Relaxed crystal structures

CuGa7As6Te2 (P-4m2), relaxed in r2SCAN:
{"group": "P-4m2", "cell": {"a": 4.061, "c": 23.162}, "sites": [["Cu", "1a", 0, 0, 0], ["Ga", "1d", 0, 0, 0.5], ["Ga", "2f", 0.5, 0.5, 0.137], ["Ga", "2e", 0, 0, 0.258], ["Ga", "2f", 0.5, 0.5, 0.379], ["As", "2g", 0, 0.5, 0.1973], ["As", "2g", 0, 0.5, 0.6815], ["As", "2g", 0, 0.5, 0.4395], ["Te", "2g", 0, 0.5, 0.9347]]}
